Relaxed structures from a DFT study of SiH2I2 adsorbed on AlN(0001), with NH2 on three in four of the top Al atoms and NH3 on the rest

They can include metastable forms and reference structures, such as a clean host or a free molecule. Learned potentials proposed many of the starting structures, and made any amorphous part.

A slab (Al48H38I2N60Si), relaxed in r2SCAN+rVV10 with the first 57 atoms held:
149
Lattice="10.7517 0 0 -5.3759 9.3113 0 0 0 33" pbc="T T F"
H 1.787 0.009 5
H -0.886 1.552 5
H 1.786 3.095 5
H 7.163 3.113 5
H 4.49 4.656 5
H 1.787 6.216 5
H 7.163 6.199 5
H -0.885 7.759 5
H 1.787 9.303 5
N 7.169 0.002 6.022
N 4.48 1.552 6.023
N 9.854 1.552 6.022
N 1.793 3.106 6.022
N 7.169 3.103 6.022
N -0.896 4.656 6.023
N 4.478 4.656 6.022
N -3.583 6.209 6.023
N 1.793 6.206 6.022
N -0.897 7.76 6.023
N 4.48 7.759 6.023
N -3.583 9.31 6.023
Al 3.621 0.063 6.587
Al 0.896 1.552 6.617
Al 6.199 1.552 6.587
Al 3.62 3.041 6.587
Al -1.755 3.167 6.587
Al 0.823 4.656 6.587
Al 6.272 4.656 6.617
Al -1.755 6.144 6.587
Al 3.62 6.271 6.587
Al 0.896 7.76 6.617
Al 6.199 7.759 6.587
Al 3.621 9.248 6.587
N 3.584 0 8.482
N 8.96 0 8.482
N 0.896 1.552 8.482
N 6.272 1.552 8.482
N -1.792 3.104 8.482
N 3.584 3.104 8.482
N 0.896 4.656 8.482
N 6.272 4.656 8.482
N -1.792 6.207 8.482
N 3.584 6.207 8.482
N -4.48 7.759 8.482
N 0.896 7.759 8.482
Al 1.792 0 9.07
Al 7.168 0 9.07
Al -0.896 1.552 9.07
Al 4.48 1.552 9.07
Al 1.792 3.104 9.07
Al 7.168 3.104 9.07
Al -0.896 4.656 9.07
Al 4.48 4.656 9.07
Al -3.584 6.207 9.07
Al 1.792 6.207 9.07
Al -0.896 7.759 9.07
Al 4.48 7.759 9.07
N 1.791 0.007 10.946
N 7.162 6.203 10.945
N -0.889 7.757 10.945
N -0.892 1.549 10.952
N 4.481 1.554 10.958
N 1.787 3.103 10.951
N 7.168 3.108 10.952
N -0.894 4.654 10.958
N 4.483 4.651 10.951
N 1.794 6.212 10.951
N 4.478 7.759 10.957
N 1.787 9.31 10.951
Al 8.953 0.003 11.566
Al 0.895 1.554 11.582
Al 6.278 1.556 11.568
Al 3.576 3.107 11.568
Al 8.96 3.097 11.566
Al 0.903 4.661 11.567
Al 6.271 4.654 11.583
Al -1.798 6.212 11.552
Al 3.586 6.199 11.566
Al -4.474 7.762 11.552
Al 0.898 7.76 11.581
Al -1.792 9.304 11.552
N -1.804 6.213 13.427
N -4.47 7.767 13.426
N -1.788 9.298 13.426
N 0.896 1.554 13.461
N 6.275 1.564 13.452
N -1.784 3.096 13.45
N 3.564 3.099 13.454
N 0.902 4.674 13.452
N 6.27 4.655 13.462
N 3.6 6.192 13.451
N 0.897 7.76 13.459
N 3.572 9.306 13.45
Al 4.474 1.544 13.972
Al -0.899 4.665 13.967
Al 4.49 7.758 13.971
Al 1.802 0.003 14.059
Al 7.155 0.005 14.09
Al 9.857 1.537 14.085
Al 1.768 3.111 14.089
Al 7.178 3.114 14.088
Al 4.486 4.631 14.088
Al 1.811 6.226 14.08
Al 7.16 6.213 14.063
Al -0.896 7.75 14.063
N 1.883 0.089 15.918
N 7.007 0.054 15.934
N 9.894 1.386 15.927
N 4.422 1.464 15.903
N 1.579 3.16 15.935
N 7.305 3.217 15.934
N 4.536 4.441 15.931
N -0.939 4.751 15.897
N 7.043 6.229 15.925
N 1.955 6.369 15.92
N -0.851 7.635 15.925
N 4.585 7.75 15.903
H 1.042 0.56 16.246
H 5.213 0.883 16.212
H 3.52 1.016 16.176
H -1.838 4.357 16.206
H 7.066 5.26 16.24
H -0.871 5.755 16.174
H 5.42 7.188 16.177
H -0.023 8.134 16.245
H 4.698 8.723 16.213
H 4.513 2.413 16.275
H -0.163 4.196 16.266
H 3.714 7.357 16.271
H 7.189 0.914 16.429
H 9.076 1.103 16.445
H -0.321 2.067 16.448
H 7.969 2.623 16.407
H 1.788 4.025 16.414
H 3.683 4.191 16.411
H 2.591 5.739 16.389
H -2.918 6.654 16.397
H -1.614 8.104 16.399
H -3.521 8.504 16.389
H 1.897 2.39 16.509
H 6.45 3.296 16.47
H 5.057 5.09 16.505
H 1.126 6.47 16.491
H 1.976 8.572 16.459
H -1.296 3.141 18.488
I 0.971 5.227 19.433
I 1.064 1.19 19.496
Si -0.338 3.176 19.613
H -1.033 3.19 20.915

A slab (Al48H38I2N60Si), relaxed in r2SCAN+rVV10 with the first 57 atoms held:
149
Lattice="10.7517 0 0 -5.3759 9.3113 0 0 0 33" pbc="T T F"
H 1.787 0.009 5
H -0.886 1.552 5
H 1.786 3.095 5
H 7.163 3.113 5
H 4.49 4.656 5
H 1.787 6.216 5
H 7.163 6.199 5
H -0.885 7.759 5
H 1.787 9.303 5
N 7.169 0.002 6.022
N 4.48 1.552 6.023
N 9.854 1.552 6.022
N 1.793 3.106 6.022
N 7.169 3.103 6.022
N -0.896 4.656 6.023
N 4.478 4.656 6.022
N -3.583 6.209 6.023
N 1.793 6.206 6.022
N -0.897 7.76 6.023
N 4.48 7.759 6.023
N -3.583 9.31 6.023
Al 3.621 0.063 6.587
Al 0.896 1.552 6.617
Al 6.199 1.552 6.587
Al 3.62 3.041 6.587
Al -1.755 3.167 6.587
Al 0.823 4.656 6.587
Al 6.272 4.656 6.617
Al -1.755 6.144 6.587
Al 3.62 6.271 6.587
Al 0.896 7.76 6.617
Al 6.199 7.759 6.587
Al 3.621 9.248 6.587
N 3.584 0 8.482
N 8.96 0 8.482
N 0.896 1.552 8.482
N 6.272 1.552 8.482
N -1.792 3.104 8.482
N 3.584 3.104 8.482
N 0.896 4.656 8.482
N 6.272 4.656 8.482
N -1.792 6.207 8.482
N 3.584 6.207 8.482
N -4.48 7.759 8.482
N 0.896 7.759 8.482
Al 1.792 0 9.07
Al 7.168 0 9.07
Al -0.896 1.552 9.07
Al 4.48 1.552 9.07
Al 1.792 3.104 9.07
Al 7.168 3.104 9.07
Al -0.896 4.656 9.07
Al 4.48 4.656 9.07
Al -3.584 6.207 9.07
Al 1.792 6.207 9.07
Al -0.896 7.759 9.07
Al 4.48 7.759 9.07
N 1.791 0.007 10.945
N 7.162 6.203 10.946
N -0.889 7.756 10.946
N -0.893 1.549 10.951
N 4.481 1.554 10.957
N 1.787 3.103 10.951
N 7.169 3.109 10.952
N -0.895 4.654 10.958
N 4.484 4.652 10.951
N 1.794 6.213 10.951
N 4.478 7.759 10.958
N 1.788 9.31 10.952
Al 8.953 0.003 11.567
Al 0.894 1.554 11.579
Al 6.278 1.556 11.567
Al 3.576 3.107 11.566
Al 8.96 3.097 11.569
Al 0.902 4.662 11.567
Al 6.271 4.654 11.584
Al -1.798 6.211 11.554
Al 3.585 6.198 11.567
Al -4.474 7.762 11.552
Al 0.898 7.759 11.583
Al -1.791 9.304 11.55
N -1.805 6.212 13.429
N -4.471 7.768 13.428
N -1.788 9.299 13.424
N 0.895 1.554 13.457
N 6.275 1.564 13.452
N -1.783 3.095 13.454
N 3.565 3.1 13.451
N 0.901 4.675 13.451
N 6.27 4.655 13.464
N 3.597 6.192 13.452
N 0.898 7.759 13.462
N 3.572 9.308 13.452
Al 4.474 1.545 13.967
Al -0.899 4.664 13.973
Al 4.488 7.758 13.969
Al 1.803 0.007 14.051
Al 7.155 0.005 14.091
Al 9.859 1.538 14.091
Al 1.768 3.111 14.082
Al 7.178 3.113 14.092
Al 4.485 4.631 14.088
Al 1.809 6.224 14.086
Al 7.16 6.213 14.065
Al -0.896 7.75 14.063
N 1.865 0.071 15.92
N 7.006 0.054 15.934
N 9.894 1.376 15.936
N 4.423 1.458 15.895
N 1.576 3.153 15.92
N 7.294 3.217 15.935
N 4.527 4.441 15.93
N -0.943 4.748 15.904
N 7.046 6.24 15.93
N 1.948 6.357 15.929
N -0.863 7.64 15.924
N 4.568 7.745 15.902
H 1.004 0.535 16.213
H 5.213 0.875 16.204
H 3.529 1.014 16.182
H -1.843 4.359 16.213
H 7.044 5.271 16.247
H -0.874 5.751 16.18
H 5.4 7.188 16.183
H 4.67 8.719 16.215
H 4.515 2.4 16.281
H -0.169 4.19 16.276
H 3.693 7.347 16.259
H -0.035 8.137 16.25
H -3.591 8.451 16.314
H 7.172 0.915 16.433
H 9.053 1.104 16.423
H 7.954 2.639 16.434
H 1.78 4.014 16.407
H 3.678 4.161 16.4
H 2.587 5.731 16.396
H -2.896 6.639 16.392
H -1.63 8.118 16.384
H -0.351 2.073 16.467
H 1.875 2.382 16.503
H 6.438 3.315 16.466
H 5.032 5.088 16.52
H 1.126 6.478 16.507
H 1.966 8.575 16.469
H -2.575 8.198 18.538
H -4.794 9.28 18.52
Si -3.508 9.113 19.221
I 2.935 1.993 19.439
I -3.987 8.173 21.424

A slab (Al48H38I2N60Si), relaxed in r2SCAN+rVV10 with the first 57 atoms held:
149
Lattice="10.7517 0 0 -5.3759 9.3113 0 0 0 33" pbc="T T F"
H 1.787 0.009 5
H -0.886 1.552 5
H 1.786 3.095 5
H 7.163 3.113 5
H 4.49 4.656 5
H 1.787 6.216 5
H 7.163 6.199 5
H -0.885 7.759 5
H 1.787 9.303 5
N 7.169 0.002 6.022
N 4.48 1.552 6.023
N 9.854 1.552 6.022
N 1.793 3.106 6.022
N 7.169 3.103 6.022
N -0.896 4.656 6.023
N 4.478 4.656 6.022
N -3.583 6.209 6.023
N 1.793 6.206 6.022
N -0.897 7.76 6.023
N 4.48 7.759 6.023
N -3.583 9.31 6.023
Al 3.621 0.063 6.587
Al 0.896 1.552 6.617
Al 6.199 1.552 6.587
Al 3.62 3.041 6.587
Al -1.755 3.167 6.587
Al 0.823 4.656 6.587
Al 6.272 4.656 6.617
Al -1.755 6.144 6.587
Al 3.62 6.271 6.587
Al 0.896 7.76 6.617
Al 6.199 7.759 6.587
Al 3.621 9.248 6.587
N 3.584 0 8.482
N 8.96 0 8.482
N 0.896 1.552 8.482
N 6.272 1.552 8.482
N -1.792 3.104 8.482
N 3.584 3.104 8.482
N 0.896 4.656 8.482
N 6.272 4.656 8.482
N -1.792 6.207 8.482
N 3.584 6.207 8.482
N -4.48 7.759 8.482
N 0.896 7.759 8.482
Al 1.792 0 9.07
Al 7.168 0 9.07
Al -0.896 1.552 9.07
Al 4.48 1.552 9.07
Al 1.792 3.104 9.07
Al 7.168 3.104 9.07
Al -0.896 4.656 9.07
Al 4.48 4.656 9.07
Al -3.584 6.207 9.07
Al 1.792 6.207 9.07
Al -0.896 7.759 9.07
Al 4.48 7.759 9.07
N 1.791 0.007 10.946
N 7.162 6.203 10.946
N -0.889 7.757 10.946
N -0.892 1.549 10.951
N 4.481 1.554 10.958
N 1.787 3.103 10.95
N 7.168 3.108 10.951
N -0.894 4.654 10.957
N 4.483 4.652 10.951
N 1.794 6.213 10.951
N 4.478 7.759 10.957
N 1.788 9.31 10.952
Al 8.954 0.003 11.567
Al 0.895 1.554 11.582
Al 6.278 1.556 11.568
Al 3.576 3.107 11.567
Al 8.96 3.096 11.566
Al 0.903 4.661 11.565
Al 6.27 4.654 11.582
Al -1.798 6.211 11.551
Al 3.585 6.199 11.567
Al -4.474 7.762 11.553
Al 0.898 7.759 11.581
Al -1.792 9.305 11.553
N -1.784 3.095 13.45
N 0.903 4.674 13.449
N -1.804 6.212 13.426
N -4.471 7.768 13.427
N -1.789 9.299 13.428
N 0.896 1.555 13.46
N 6.275 1.564 13.453
N 3.565 3.1 13.453
N 6.27 4.654 13.461
N 3.597 6.193 13.452
N 0.898 7.758 13.46
N 3.572 9.308 13.451
Al 4.474 1.545 13.972
Al -0.898 4.664 13.963
Al 4.488 7.758 13.971
Al 1.799 0.005 14.062
Al 7.155 0.005 14.091
Al 9.858 1.538 14.089
Al 1.768 3.111 14.085
Al 7.179 3.114 14.091
Al 4.486 4.633 14.086
Al 1.809 6.224 14.084
Al 7.158 6.213 14.061
Al -0.895 7.748 14.058
N 1.873 0.092 15.924
N 7.004 0.056 15.932
N 9.885 1.384 15.932
N 4.421 1.478 15.905
N 1.58 3.169 15.927
N 7.301 3.224 15.934
N 4.536 4.449 15.929
N -0.938 4.745 15.894
N 7.051 6.244 15.925
N 1.94 6.359 15.923
N -0.884 7.66 15.928
N 4.58 7.756 15.903
H 1.035 0.577 16.241
H 5.208 0.897 16.22
H 3.518 1.041 16.185
H -1.836 4.345 16.2
H -0.88 5.744 16.176
H 5.414 7.198 16.183
H -0.046 8.147 16.246
H 4.691 8.732 16.21
H 4.517 2.431 16.268
H -0.159 4.193 16.264
H 7.078 5.28 16.253
H 3.709 7.367 16.274
H -1.641 8.209 16.322
H 7.158 0.915 16.438
H 9.049 1.095 16.419
H 7.951 2.63 16.427
H 1.785 4.043 16.391
H 3.679 4.204 16.405
H 2.596 5.765 16.411
H -2.888 6.671 16.358
H -3.56 8.502 16.386
H -0.363 2.076 16.472
H 1.885 2.405 16.515
H 6.446 3.327 16.465
H 5.057 5.096 16.505
H 1.137 6.507 16.519
H 1.947 8.577 16.477
H -1.764 5.867 18.436
H -2.314 8.267 18.494
Si -1.664 7.134 19.18
I 0.701 7.659 19.515
I -2.797 6.818 21.321

A slab (Al48H38I2N60Si), relaxed in r2SCAN+rVV10 with the first 57 atoms held:
149
Lattice="10.7517 0 0 -5.3759 9.3113 0 0 0 33" pbc="T T F"
H 1.787 0.009 5
H -0.886 1.552 5
H 1.786 3.095 5
H 7.163 3.113 5
H 4.49 4.656 5
H 1.787 6.216 5
H 7.163 6.199 5
H -0.885 7.759 5
H 1.787 9.303 5
N 7.169 0.002 6.022
N 4.48 1.552 6.023
N 9.854 1.552 6.022
N 1.793 3.106 6.022
N 7.169 3.103 6.022
N -0.896 4.656 6.023
N 4.478 4.656 6.022
N -3.583 6.209 6.023
N 1.793 6.206 6.022
N -0.897 7.76 6.023
N 4.48 7.759 6.023
N -3.583 9.31 6.023
Al 3.621 0.063 6.587
Al 0.896 1.552 6.617
Al 6.199 1.552 6.587
Al 3.62 3.041 6.587
Al -1.755 3.167 6.587
Al 0.823 4.656 6.587
Al 6.272 4.656 6.617
Al -1.755 6.144 6.587
Al 3.62 6.271 6.587
Al 0.896 7.76 6.617
Al 6.199 7.759 6.587
Al 3.621 9.248 6.587
N 3.584 0 8.482
N 8.96 0 8.482
N 0.896 1.552 8.482
N 6.272 1.552 8.482
N -1.792 3.104 8.482
N 3.584 3.104 8.482
N 0.896 4.656 8.482
N 6.272 4.656 8.482
N -1.792 6.207 8.482
N 3.584 6.207 8.482
N -4.48 7.759 8.482
N 0.896 7.759 8.482
Al 1.792 0 9.07
Al 7.168 0 9.07
Al -0.896 1.552 9.07
Al 4.48 1.552 9.07
Al 1.792 3.104 9.07
Al 7.168 3.104 9.07
Al -0.896 4.656 9.07
Al 4.48 4.656 9.07
Al -3.584 6.207 9.07
Al 1.792 6.207 9.07
Al -0.896 7.759 9.07
Al 4.48 7.759 9.07
N 1.79 0.006 10.945
N 4.482 4.656 10.95
N 7.163 6.203 10.945
N -0.888 7.758 10.945
N -0.892 1.547 10.953
N 4.481 1.555 10.959
N 1.79 3.103 10.95
N 7.163 3.107 10.951
N -0.895 4.653 10.951
N 1.792 6.213 10.955
N 4.478 7.761 10.958
N 1.792 9.31 10.954
Al -1.796 6.209 11.55
Al 8.958 0.001 11.573
Al 0.899 1.555 11.581
Al 6.277 1.553 11.566
Al 3.579 3.112 11.568
Al 8.957 3.099 11.558
Al 0.899 4.657 11.565
Al 6.268 4.657 11.584
Al 3.586 6.203 11.572
Al -4.474 7.761 11.556
Al 0.898 7.762 11.579
Al -1.794 9.305 11.552
N 8.957 3.098 13.432
N 0.895 4.665 13.449
N -1.793 6.21 13.42
N -4.47 7.765 13.431
N -1.791 9.3 13.424
N 6.276 1.548 13.46
N 0.902 1.557 13.459
N 3.577 3.107 13.452
N 6.266 4.657 13.459
N 3.591 6.204 13.456
N 0.901 7.771 13.464
N 3.573 9.308 13.47
Al 4.473 1.548 13.972
Al -0.906 4.655 13.979
Al 4.496 7.751 14.003
Al 1.798 0.004 14.062
Al 7.156 0.01 14.072
Al -0.891 1.56 14.072
Al 1.785 3.112 14.091
Al 7.173 3.115 14.086
Al 4.484 4.645 14.109
Al -3.58 6.207 14.06
Al 1.797 6.212 14.067
Al -0.897 7.754 14.053
N 1.911 0.108 15.914
N -0.768 1.484 15.911
N 4.383 1.452 15.885
N 1.656 3.2 15.932
N 7.241 3.214 15.914
N 4.506 4.562 15.938
N -0.979 4.686 15.91
N 7.094 6.248 15.914
N 1.929 6.352 15.902
N -0.853 7.656 15.896
N 4.712 7.762 15.933
H 8.4 0.159 16.038
N 2.032 9.217 16.037
H 3.436 1.044 16.112
H 5.594 7.213 16.13
H 2.039 8.158 16.08
H 0.013 2.083 16.186
H -1.876 4.244 16.187
H -0.964 5.673 16.218
H 4.859 8.735 16.238
H 1.113 0.584 16.32
H 5.044 0.799 16.296
H 1.825 4.108 16.342
H -0.2 4.16 16.31
H 7.082 5.306 16.296
H 2.745 5.885 16.286
H 4.52 2.347 16.355
H 6.358 3.456 16.354
H -2.86 6.684 16.362
H 0.027 7.806 16.366
H -1.52 8.189 16.438
H -3.416 8.546 16.424
H 7.65 2.507 16.504
H 3.769 4.155 16.491
H 5.102 5.105 16.545
H 3.966 7.373 16.504
H 9.255 1.719 16.571
H 2.031 2.501 16.559
H 1.178 6.244 16.569
H 0.306 8.972 17.787
Si 6.991 0.349 17.86
H 8.123 1.309 17.924
I 5.632 2.259 19.157
I 2.75 7.893 19.26

A slab (Al48H38I2N60Si), relaxed in r2SCAN+rVV10 with the first 57 atoms held:
149
Lattice="10.7517 0 0 -5.3759 9.3113 0 0 0 33" pbc="T T F"
H 1.787 0.009 5
H -0.886 1.552 5
H 1.786 3.095 5
H 7.163 3.113 5
H 4.49 4.656 5
H 1.787 6.216 5
H 7.163 6.199 5
H -0.885 7.759 5
H 1.787 9.303 5
N 7.169 0.002 6.022
N 4.48 1.552 6.023
N 9.854 1.552 6.022
N 1.793 3.106 6.022
N 7.169 3.103 6.022
N -0.896 4.656 6.023
N 4.478 4.656 6.022
N -3.583 6.209 6.023
N 1.793 6.206 6.022
N -0.897 7.76 6.023
N 4.48 7.759 6.023
N -3.583 9.31 6.023
Al 3.621 0.063 6.587
Al 0.896 1.552 6.617
Al 6.199 1.552 6.587
Al 3.62 3.041 6.587
Al -1.755 3.167 6.587
Al 0.823 4.656 6.587
Al 6.272 4.656 6.617
Al -1.755 6.144 6.587
Al 3.62 6.271 6.587
Al 0.896 7.76 6.617
Al 6.199 7.759 6.587
Al 3.621 9.248 6.587
N 3.584 0 8.482
N 8.96 0 8.482
N 0.896 1.552 8.482
N 6.272 1.552 8.482
N -1.792 3.104 8.482
N 3.584 3.104 8.482
N 0.896 4.656 8.482
N 6.272 4.656 8.482
N -1.792 6.207 8.482
N 3.584 6.207 8.482
N -4.48 7.759 8.482
N 0.896 7.759 8.482
Al 1.792 0 9.07
Al 7.168 0 9.07
Al -0.896 1.552 9.07
Al 4.48 1.552 9.07
Al 1.792 3.104 9.07
Al 7.168 3.104 9.07
Al -0.896 4.656 9.07
Al 4.48 4.656 9.07
Al -3.584 6.207 9.07
Al 1.792 6.207 9.07
Al -0.896 7.759 9.07
Al 4.48 7.759 9.07
N 1.79 0.007 10.945
N 4.483 4.656 10.95
N 7.167 6.204 10.947
N -0.889 7.76 10.944
N 1.792 9.308 10.949
N 9.859 1.545 10.955
N 4.48 1.556 10.959
N 1.788 3.103 10.95
N 7.16 3.105 10.953
N -0.895 4.654 10.953
N 1.792 6.21 10.953
N 4.481 7.761 10.96
Al 6.275 1.546 11.563
Al 0.899 1.555 11.582
Al 3.577 3.112 11.568
Al 8.956 3.099 11.554
Al 0.898 4.655 11.569
Al 6.269 4.659 11.583
Al -1.792 6.213 11.557
Al 3.587 6.203 11.567
Al -4.47 7.762 11.56
Al 0.897 7.761 11.572
Al -1.795 9.307 11.555
Al 3.578 9.309 11.574
N 3.58 -0.001 13.426
N 8.95 3.097 13.425
N -1.783 6.22 13.431
N 3.595 6.204 13.449
N -4.463 7.765 13.436
N 0.904 7.766 13.447
N 6.272 1.53 13.459
N 0.899 1.559 13.46
N 3.573 3.112 13.451
N 0.891 4.666 13.456
N 6.269 4.661 13.461
N 3.563 9.3 13.474
Al 4.468 1.552 13.971
Al -0.912 4.662 13.987
Al 4.502 7.749 13.996
Al 1.799 0.011 14.07
Al -0.897 1.557 14.054
Al 1.779 3.118 14.107
Al 7.163 3.102 14.061
Al 4.484 4.65 14.097
Al -3.567 6.209 14.075
Al 1.795 6.217 14.052
Al -0.888 7.774 14.07
Al 1.767 9.303 14.087
N 1.897 0.128 15.922
N 9.891 1.448 15.901
N 4.393 1.566 15.894
N 1.665 3.197 15.941
N 7.159 3.175 15.89
N -1.045 4.526 15.891
N 4.489 4.548 15.941
N 7.123 6.258 15.929
N 1.958 6.411 15.884
N 4.729 7.74 15.932
N -0.784 7.965 15.873
H 2.107 8.041 16.011
H 8.424 0.158 16.107
H 3.464 1.16 16.148
H -1.976 4.1 16.101
H 5.632 7.216 16.126
N 2.067 9.146 16.075
H -0.026 1.936 16.227
H -0.334 3.872 16.227
H 2.743 5.864 16.222
H 5.085 0.949 16.305
H 4.506 2.518 16.253
H 6.286 3.55 16.25
H 4.827 8.714 16.251
H 1.104 0.575 16.361
H 3.647 4.244 16.414
H 7.092 5.342 16.363
H -2.821 6.702 16.358
H -1.512 8.459 16.367
H -3.38 8.565 16.423
H 9.163 1.886 16.451
H 7.39 2.402 16.494
H 1.6 4.066 16.455
H -0.95 5.327 16.528
H 3.978 7.302 16.456
H 1.975 2.482 16.581
H 5.016 5.155 16.553
H 1.226 6.276 16.585
H -0.414 7.311 16.558
Si 1.579 9.215 17.819
H 5.521 0.169 17.989
H 2.029 7.948 18.412
I -0.182 5.893 18.858
I 8.133 1.699 19.04
